Relaxed structures: Pm-3m YZn(100) on Pnma BaCO3(001)

8 cells of YZn(100) on 3 of BaCO3(001), with [012] along [1-10]; the film is strained by +4.0% and −4.6% in the plane and +0.4% along its normal. The learned potential PET-MAD placed the film on the substrate, for up to three pairs of terminations. DFT then relaxed up to 6 Å on each side of the interface, with the rest of the substrate held and the rest of the film rigid, and the same atoms of each slab alone.

The interface (30 Ba, 30 C, 90 O, 32 Y and 32 Zn atoms), relaxed in r2SCAN+rVV10:
214
Lattice="5.3228 6.2714 0 -10.6455 6.2714 0 0 0 50.4" pbc="T T F"
O -6.656 7.044 7.54
O -1.334 7.044 7.54
O 3.989 7.044 7.54
Ba 1.331 1.686 7.639
Ba -3.992 7.957 7.639
Ba 1.331 7.957 7.639
O -5.533 3.614 8.41
O -2.456 3.624 8.406
O -0.21 3.614 8.41
O 2.867 3.624 8.406
O -5.533 9.886 8.41
O -2.456 9.895 8.406
C -6.654 6.865 8.801
C -1.331 6.866 8.801
C 3.991 6.866 8.801
C -1.334 3.666 9.029
C -6.656 9.937 9.029
C -1.334 9.937 9.029
O -0.215 0.532 9.461
O -7.767 6.813 9.467
O -5.538 6.804 9.461
O -2.444 6.813 9.467
O -0.215 6.804 9.461
O 2.879 6.813 9.467
O -1.335 3.779 10.325
O -6.657 10.05 10.325
O -1.335 10.05 10.325
Ba -3.993 4.746 10.44
Ba 1.329 4.746 10.44
Ba -3.993 11.017 10.44
Ba -1.33 1.553 11.907
Ba -6.653 7.824 11.907
Ba -1.33 7.824 11.907
O -3.993 2.549 12.061
O 1.33 2.549 12.061
O -3.993 8.821 12.061
O -8.194 5.743 12.806
O -5.113 5.743 12.806
O -2.871 5.743 12.806
O 0.21 5.743 12.806
O 2.452 5.743 12.806
O -5.113 12.015 12.806
C -3.992 2.607 13.348
C 1.331 2.607 13.348
C -3.992 8.878 13.348
C -9.315 5.742 13.454
C -3.992 5.742 13.454
C 1.331 5.742 13.454
O -2.871 2.608 13.996
O 0.21 2.608 13.996
O -8.194 8.879 13.996
O -5.113 8.879 13.996
O -2.871 8.879 13.996
O 0.21 8.879 13.996
O -9.315 5.693 14.748
O -3.992 5.693 14.748
O 1.331 5.693 14.748
Ba -6.653 4.678 14.883
Ba -1.331 4.678 14.883
Ba -6.653 10.949 14.883
Ba 1.331 1.594 16.379
Ba -3.992 7.865 16.379
Ba 1.331 7.865 16.379
O -6.653 6.849 16.514
O -1.331 6.849 16.514
O 3.992 6.849 16.514
O -5.532 3.664 17.265
O -2.452 3.664 17.265
O -0.21 3.664 17.265
O 2.871 3.664 17.265
O -5.533 9.935 17.265
O -2.452 9.935 17.265
C -6.653 6.8 17.807
C -1.331 6.8 17.807
C 3.992 6.8 17.807
C -1.331 3.665 17.914
C -6.653 9.936 17.914
C -1.331 9.936 17.914
O -0.21 0.528 18.456
O -7.774 6.8 18.456
O -5.533 6.8 18.456
O -2.452 6.8 18.456
O -0.21 6.8 18.456
O 2.871 6.8 18.456
O -1.331 3.714 19.207
O -6.653 9.985 19.207
O -1.331 9.985 19.207
Ba -3.992 4.729 19.342
Ba 1.331 4.729 19.342
Ba -3.992 11.001 19.342
Ba -1.331 1.542 20.838
Ba -6.653 7.814 20.838
Ba -1.331 7.814 20.838
O -3.992 2.558 20.973
O 1.331 2.558 20.973
O -3.992 8.829 20.973
O -8.194 5.743 21.725
O -5.113 5.743 21.725
O -2.871 5.743 21.725
O 0.21 5.743 21.725
O 2.452 5.743 21.725
O -5.113 12.015 21.725
C -3.992 2.607 22.267
C 1.331 2.607 22.267
C -3.992 8.878 22.267
C -9.315 5.742 22.373
C -3.992 5.742 22.373
C 1.331 5.742 22.373
O -2.871 2.608 22.915
O 0.21 2.608 22.915
O -8.194 8.879 22.915
O -5.113 8.879 22.915
O -2.871 8.879 22.915
O 0.21 8.879 22.915
O -9.315 5.699 23.667
O -3.999 5.709 23.665
O 1.339 5.688 23.659
Ba -1.3 4.716 23.838
Ba 3.958 4.704 23.831
Ba -6.656 4.651 23.859
Ba 1.356 7.914 25.202
Ba -9.195 7.829 25.31
Ba -4.198 7.855 25.32
O -2.513 3.647 25.993
O -0.478 6.262 25.993
O -0.315 3.313 26.071
O -2.425 9.698 26.142
O -5.493 10.003 26.087
O -5.535 3.447 26.203
O 3.186 6.373 26.247
O -7.669 9.667 26.234
O -6.705 6.634 26.25
C -1.449 3.38 26.689
C -1.335 9.784 26.833
C -6.568 10.001 26.815
O -2.453 6.787 26.866
C -1.204 6.599 27.017
O -0.148 0.537 27.128
C 3.925 6.657 27.273
C -6.629 7.06 27.485
Ba 1.263 4.804 27.741
Ba -3.846 11.154 27.792
Ba -4.04 4.96 27.871
O -1.535 3.266 27.955
O -5.482 7.431 27.958
O -6.535 10.367 28.037
O -1.361 10.043 28.093
O -0.626 6.705 28.163
O -7.689 7.089 28.211
O 3.355 6.739 28.442
Y -2.061 2.288 30.023
Y -4.982 8.129 30.324
Y 4.067 5.12 30.375
Y -0.603 6.631 30.456
Y -8.372 6.968 30.547
Y -1.522 9.973 30.526
Y 0.942 3.71 31.22
Y -3.627 5.076 31.236
Zn 1.989 6.367 32.042
Zn -4.088 10.637 31.971
Zn -0.226 1.123 32.095
Zn 0.711 8.764 32.113
Zn -6.121 6.163 32.244
Zn -2.704 7.742 32.21
Zn -7.138 9.021 32.193
Zn -1.347 4.385 32.636
Y 4.272 5.185 34.014
Y -8.433 6.742 34.05
Y -1.654 9.944 34.014
Y -2.352 2.082 34.07
Y -0.393 6.735 34.079
Y -4.968 8.385 34.079
Y 1.087 3.599 34.228
Y -3.785 5.245 34.246
Zn -0.031 1.286 35.878
Zn -4.689 2.854 35.878
Zn -1.362 4.422 35.878
Zn -6.019 5.99 35.878
Zn 1.965 5.99 35.878
Zn -2.692 7.558 35.878
Zn -7.35 9.126 35.878
Zn -4.023 10.694 35.878
Y -2.36 2.07 37.661
Y 0.967 3.638 37.661
Y -3.691 5.206 37.661
Y 4.294 5.206 37.661
Y -8.348 6.774 37.661
Y -0.364 6.774 37.661
Y -5.021 8.342 37.661
Y -1.694 9.91 37.661
Zn -0.028 1.288 39.433
Zn -4.685 2.856 39.433
Zn -1.359 4.424 39.433
Zn -6.016 5.992 39.433
Zn 1.968 5.992 39.433
Zn -2.689 7.56 39.433
Zn -7.347 9.128 39.433
Zn -4.02 10.696 39.433
Y -2.361 2.064 41.23
Y 0.965 3.632 41.23
Y -3.692 5.199 41.23
Y 4.292 5.199 41.23
Y -8.35 6.767 41.23
Y -0.365 6.767 41.23
Y -5.023 8.335 41.23
Y -1.696 9.903 41.23
Zn -0.029 1.281 42.852
Zn -4.687 2.849 42.852
Zn -1.36 4.417 42.852
Zn -6.018 5.984 42.852
Zn 1.967 5.984 42.852
Zn -2.691 7.552 42.852
Zn -7.348 9.12 42.852
Zn -4.022 10.688 42.852

The strained slab of Pm-3m YZn(100) alone (32 Y and 32 Zn atoms), relaxed in r2SCAN+rVV10:
64
Lattice="5.3228 6.2714 0 -10.6455 6.2714 0 0 0 25.6" pbc="T T F"
Y -2.353 2.095 6.741
Y 0.973 3.664 6.739
Y -3.678 5.232 6.743
Y 4.301 5.232 6.741
Y -8.343 6.799 6.742
Y -0.356 6.799 6.743
Y -5.014 8.366 6.737
Y -1.684 9.937 6.737
Zn -0.024 1.315 8.366
Zn -4.681 2.881 8.363
Zn -1.352 4.445 8.367
Zn -6.011 6.016 8.359
Zn 1.974 6.015 8.364
Zn -2.685 7.59 8.364
Zn -7.341 9.151 8.361
Zn -4.014 10.715 8.361
Y -2.354 2.097 10.182
Y 0.977 3.664 10.181
Y -3.682 5.234 10.181
Y 4.304 5.233 10.181
Y -8.339 6.799 10.181
Y -0.356 6.799 10.182
Y -5.014 8.368 10.181
Y -1.686 9.936 10.181
Zn -0.023 1.313 11.945
Zn -4.68 2.881 11.945
Zn -1.353 4.449 11.945
Zn -6.011 6.017 11.945
Zn 1.973 6.017 11.945
Zn -2.684 7.585 11.945
Zn -7.341 9.153 11.945
Zn -4.015 10.72 11.945
Y -2.351 2.097 13.729
Y 0.975 3.665 13.729
Y -3.682 5.233 13.729
Y 4.302 5.233 13.729
Y -8.34 6.801 13.729
Y -0.355 6.801 13.729
Y -5.013 8.369 13.729
Y -1.686 9.937 13.729
Zn -0.02 1.316 15.501
Zn -4.677 2.883 15.501
Zn -1.35 4.451 15.501
Zn -6.008 6.019 15.501
Zn 1.976 6.019 15.501
Zn -2.681 7.587 15.501
Zn -7.338 9.155 15.501
Zn -4.012 10.723 15.501
Y -2.353 2.091 17.297
Y 0.974 3.659 17.297
Y -3.684 5.226 17.297
Y 4.301 5.226 17.297
Y -8.341 6.794 17.297
Y -0.357 6.794 17.297
Y -5.014 8.362 17.297
Y -1.688 9.93 17.297
Zn -0.021 1.308 18.919
Zn -4.678 2.876 18.919
Zn -1.352 4.444 18.919
Zn -6.009 6.011 18.919
Zn 1.975 6.011 18.919
Zn -2.682 7.579 18.919
Zn -7.34 9.147 18.919
Zn -4.013 10.715 18.919

The interface (30 Ba, 30 C, 90 O, 32 Y and 32 Zn atoms), relaxed in r2SCAN+rVV10:
214
Lattice="5.3228 6.2714 0 -10.6455 6.2714 0 0 0 50.4" pbc="T T F"
O -6.656 7.044 7.634
O -1.334 7.044 7.634
O 3.989 7.044 7.634
Ba 1.331 1.686 7.733
Ba -3.992 7.957 7.733
Ba 1.331 7.957 7.733
O -5.533 3.614 8.505
O -2.456 3.624 8.5
O -0.21 3.614 8.505
O 2.867 3.624 8.5
O -5.533 9.886 8.505
O -2.456 9.895 8.5
C -6.654 6.865 8.896
C -1.331 6.866 8.896
C 3.991 6.866 8.896
C -1.334 3.666 9.123
C -6.656 9.937 9.123
C -1.334 9.937 9.123
O -0.215 0.532 9.555
O -7.767 6.813 9.561
O -5.538 6.804 9.555
O -2.444 6.813 9.561
O -0.215 6.804 9.555
O 2.879 6.813 9.561
O -1.335 3.779 10.419
O -6.657 10.05 10.419
O -1.335 10.05 10.419
Ba -3.993 4.746 10.534
Ba 1.329 4.746 10.534
Ba -3.993 11.017 10.534
Ba -1.33 1.553 12.001
Ba -6.653 7.824 12.001
Ba -1.33 7.824 12.001
O -3.993 2.549 12.155
O 1.33 2.549 12.155
O -3.993 8.821 12.155
O -8.194 5.743 12.9
O -5.113 5.743 12.9
O -2.871 5.743 12.9
O 0.21 5.743 12.9
O 2.452 5.743 12.9
O -5.113 12.015 12.9
C -3.992 2.607 13.442
C 1.331 2.607 13.442
C -3.992 8.878 13.442
C -9.315 5.742 13.549
C -3.992 5.742 13.549
C 1.331 5.742 13.549
O -2.871 2.608 14.091
O 0.21 2.608 14.091
O -8.194 8.879 14.091
O -5.113 8.879 14.091
O -2.871 8.879 14.091
O 0.21 8.879 14.091
O -9.315 5.693 14.842
O -3.992 5.693 14.842
O 1.331 5.693 14.842
Ba -6.653 4.678 14.977
Ba -1.331 4.678 14.977
Ba -6.653 10.949 14.977
Ba 1.331 1.594 16.473
Ba -3.992 7.865 16.473
Ba 1.331 7.865 16.473
O -6.653 6.849 16.608
O -1.331 6.849 16.608
O 3.992 6.849 16.608
O -5.532 3.664 17.36
O -2.452 3.664 17.36
O -0.21 3.664 17.36
O 2.871 3.664 17.36
O -5.533 9.935 17.36
O -2.452 9.935 17.36
C -6.653 6.8 17.902
C -1.331 6.8 17.902
C 3.992 6.8 17.902
C -1.331 3.665 18.008
C -6.653 9.936 18.008
C -1.331 9.936 18.008
O -0.21 0.528 18.55
O -7.774 6.8 18.55
O -5.533 6.8 18.55
O -2.452 6.8 18.55
O -0.21 6.8 18.55
O 2.871 6.8 18.55
O -1.331 3.714 19.301
O -6.653 9.985 19.301
O -1.331 9.985 19.301
Ba -3.992 4.729 19.436
Ba 1.331 4.729 19.436
Ba -3.992 11.001 19.436
Ba -1.331 1.542 20.932
Ba -6.653 7.814 20.932
Ba -1.331 7.814 20.932
O -3.992 2.558 21.068
O 1.331 2.558 21.068
O -3.992 8.829 21.068
O -8.194 5.743 21.819
O -5.113 5.743 21.819
O -2.871 5.743 21.819
O 0.21 5.743 21.819
O 2.452 5.743 21.819
O -5.113 12.015 21.819
C -3.992 2.607 22.361
C 1.331 2.607 22.361
C -3.992 8.878 22.361
C -9.315 5.742 22.467
C -3.992 5.742 22.467
C 1.331 5.742 22.467
O -2.871 2.608 23.009
O 0.21 2.608 23.009
O -8.194 8.879 23.009
O -5.113 8.879 23.009
O -2.871 8.879 23.009
O 0.21 8.879 23.009
O -9.321 5.693 23.754
O -3.984 5.697 23.753
O 1.33 5.7 23.756
Ba -6.646 4.719 23.865
Ba -1.331 4.7 23.91
Ba -6.651 10.943 23.949
O -6.63 7.013 25.34
Ba 1.344 1.612 25.39
Ba -3.963 7.909 25.379
Ba 1.342 7.857 25.42
O -1.457 6.736 25.788
O 3.87 6.767 25.752
O -5.5 3.642 26.145
O -2.409 9.935 26.163
O -2.36 3.601 26.274
O -0.13 3.712 26.295
O -5.528 9.932 26.345
O 2.889 3.658 26.384
C -6.627 6.824 26.631
C -1.29 9.963 26.821
C -1.255 3.779 26.916
C 4.063 6.867 27.025
C -6.629 9.917 27.013
C -1.257 6.875 27.058
O -5.501 6.747 27.243
O -7.74 6.741 27.25
O -0.088 0.593 27.511
O -0.071 6.854 27.527
O 3.013 6.993 27.803
O -2.282 7.056 27.842
Ba -4.017 4.831 28.095
O -1.274 10.097 28.079
O -1.283 4.097 28.163
Ba -3.854 11.058 28.198
Ba 1.402 4.804 28.336
O -6.607 9.976 28.304
Zn -1.979 1.218 29.807
Zn -1.753 7.335 29.891
Zn -6.912 8.852 30.196
Zn -1.264 3.963 30.369
Zn -5.776 6.206 30.69
Zn 0.487 1.263 30.782
Zn -4.026 2.883 30.757
Zn -3.571 11.283 31.242
Y 4.418 5.248 32.133
Y -1.175 9.945 32.108
Y -3.189 5.43 32.189
Y 0.076 6.826 32.223
Y -4.496 8.543 32.214
Y 1.322 3.712 32.378
Y -7.714 7.214 32.41
Y -1.893 2.155 32.461
Zn 0.445 1.237 34.001
Zn -4.27 3.047 33.999
Zn -5.488 6.08 34.008
Zn -2.205 7.675 34.049
Zn -3.602 10.963 33.959
Zn -0.921 4.666 34.131
Zn 2.386 6.06 34.139
Zn -6.846 9.411 34.161
Y -1.895 2.222 35.836
Y 1.432 3.79 35.836
Y -3.225 5.357 35.836
Y -7.883 6.925 35.836
Y 0.101 6.925 35.836
Y -4.556 8.493 35.836
Y -1.229 10.061 35.836
Y -5.887 11.629 35.836
Zn 0.434 1.438 37.619
Zn -4.223 3.006 37.619
Zn -0.897 4.574 37.619
Zn -5.554 6.141 37.619
Zn 2.43 6.141 37.619
Zn -2.227 7.709 37.619
Zn -6.885 9.277 37.619
Zn -3.558 10.845 37.619
Y -1.894 2.221 39.382
Y 1.433 3.788 39.382
Y -3.225 5.356 39.382
Y -7.882 6.924 39.382
Y 0.102 6.924 39.382
Y -4.556 8.492 39.382
Y -1.229 10.06 39.382
Y -5.886 11.628 39.382
Zn 0.434 1.435 41.222
Zn -4.223 3.003 41.222
Zn -0.897 4.571 41.222
Zn -5.554 6.139 41.222
Zn 2.43 6.139 41.222
Zn -2.227 7.707 41.222
Zn -6.885 9.275 41.222
Zn -3.558 10.842 41.222
Y -1.896 2.213 42.867
Y 1.431 3.781 42.867
Y -3.227 5.349 42.867
Y -7.884 6.916 42.867
Y 0.1 6.916 42.867
Y -4.558 8.484 42.867
Y -1.231 10.052 42.867
Y -5.888 11.62 42.867

The strained slab of Pm-3m YZn(100) alone (32 Y and 32 Zn atoms), relaxed in r2SCAN+rVV10:
64
Lattice="5.3228 6.2714 0 -10.6455 6.2714 0 0 0 25.6" pbc="T T F"
Zn 0.367 1.438 6.628
Zn -3.966 3.033 6.624
Zn -0.957 4.566 6.624
Zn -5.367 6.411 6.626
Zn 2.61 6.404 6.627
Zn -2.303 7.711 6.63
Zn -6.63 9.306 6.628
Zn -3.618 10.834 6.625
Y -6.453 3.873 8.232
Y 1.528 3.872 8.231
Y -7.827 6.987 8.264
Y 0.155 6.987 8.264
Y -1.795 2.305 8.4
Y -3.171 5.417 8.357
Y -4.457 8.579 8.405
Y -5.832 11.69 8.358
Zn 0.562 1.536 10.123
Zn -4.195 3.05 10.12
Zn -0.773 4.674 10.117
Zn -5.524 6.193 10.119
Zn 2.46 6.194 10.118
Zn -2.1 7.807 10.124
Zn -6.859 9.322 10.119
Zn -3.432 10.948 10.117
Y -1.817 2.297 11.888
Y -6.475 3.865 11.888
Y 1.509 3.865 11.888
Y -3.148 5.433 11.888
Y -7.806 7 11.888
Y 0.179 7 11.888
Y -4.479 8.568 11.888
Y -5.81 11.704 11.888
Zn 0.511 1.513 13.671
Zn -4.146 3.081 13.671
Zn -0.819 4.649 13.671
Zn -5.477 6.216 13.671
Zn 2.507 6.216 13.671
Zn -2.15 7.784 13.671
Zn -6.808 9.352 13.671
Zn -3.481 10.92 13.671
Y -1.817 2.296 15.434
Y -6.474 3.864 15.434
Y 1.51 3.864 15.434
Y -3.148 5.431 15.434
Y -7.805 6.999 15.434
Y 0.179 6.999 15.434
Y -4.478 8.567 15.434
Y -5.809 11.703 15.434
Zn 0.511 1.511 17.274
Zn -4.146 3.078 17.274
Zn -0.819 4.646 17.274
Zn -5.477 6.214 17.274
Zn 2.507 6.214 17.274
Zn -2.15 7.782 17.274
Zn -6.807 9.35 17.274
Zn -3.481 10.918 17.274
Y -1.819 2.288 18.919
Y -6.476 3.856 18.919
Y 1.508 3.856 18.919
Y -3.15 5.424 18.919
Y -7.807 6.992 18.919
Y 0.177 6.992 18.919
Y -4.48 8.559 18.919
Y -5.811 11.695 18.919
